Computed properties of ZrCdGa2 (P4/mmm)

ZrCdGa2 was modelled from ZrZnGa2 (P4/mmm; itself a constructed crystal) by replacing Zn by Cd.

Method
We optimised the atoms and lattice with plane-wave r2SCAN in our DFT code, keeping the symmetry. For comparison we relaxed it with the hybrid HSE06 (our DFT code) and PBEsol (our DFT code).

Computing times, on virtual CPUs of a shared AMD EPYC server
Method | k-points | One run
r2SCAN (our DFT code) | 9×9×10 | 39 s on 1 CPU
r2SCAN (VASP) | 9×9×10 | not given
PBEsol (our DFT code) | 9×9×10 | 21 s on 1 CPU
r2SCAN+SOC (our DFT code) | 9×9×10 | 52 s on 1 CPU
HSE06 (our DFT code) | 7×7×8 | 47 s on 2 CPUs
RPA@r2SCAN (VASP) | n/a | not given
One run is the wall time to compute the 4-atom cell from scratch, at fixed geometry with those k-points, plus any analysis of its bands, orbitals and charges, which differs between methods. The RPA's time for a cell covers about twenty starts of its program, on the primitive cell and several k-meshes, which count as one run.

HSE06 tends to make a metal's bands too wide and its moments too large, so a GGA is often nearer to measurement. The density of states is a broadened average over interpolated bands, and can be 20% or more from the value at the Fermi level itself.

Structure
data_ZrCdGa2
_symmetry_space_group_name_H-M 'P4/mmm'
_symmetry_Int_Tables_number 123
_cell_length_a 4.254
_cell_length_b 4.254
_cell_length_c 4.028
_cell_angle_alpha 90
_cell_angle_beta 90
_cell_angle_gamma 90
loop_
_atom_site_label
_atom_site_fract_x
_atom_site_fract_y
_atom_site_fract_z
Cd1 0.5 0.5 0
Ga1 0 0.5 0.5
Zr1 0 0 0

Properties
Property | Method and value
Formation energy (eV/atom) | r2SCAN gives −0.417, HSE06 gives −0.434, PBEsol gives −0.437
Volume per atom (Å³) | r2SCAN gives 18.22, HSE06 gives 18.31, PBEsol gives 17.79
Bulk modulus (GPa) | HSE06 gives 100, PBEsol gives 105
Density of states at E_F (states/eV per atom) | r2SCAN gives 0.28, HSE06 gives 0.26, PBEsol gives 0.30
Shear modulus (GPa) | HSE06 gives 56, PBEsol gives 56
Debye temperature from elasticity (K) | HSE06 gives 337, PBEsol gives 336

It has no band gap in r2SCAN, and the states at the Fermi level are mainly Zr d and Ga p. It has none in HSE06 either. The machine-learned potential SevenNet-l3i5 disagrees on the shear modulus, giving 20 GPa. Local-orbital vdW-DF2 in the program SIESTA disagrees on the volume per atom, giving 20.71 Å³.

Stability
At 0 K, r2SCAN finds no imaginary vibration at the zone centre. The RPA's numerical error is about 5 meV per atom in a crystal with a clear gap and 15 in one without, or at times three times that, so it doesn't resolve smaller differences. In RPA@r2SCAN (VASP), at the r2SCAN geometry, this crystal's formation energy from the elements is −0.412 eV/atom.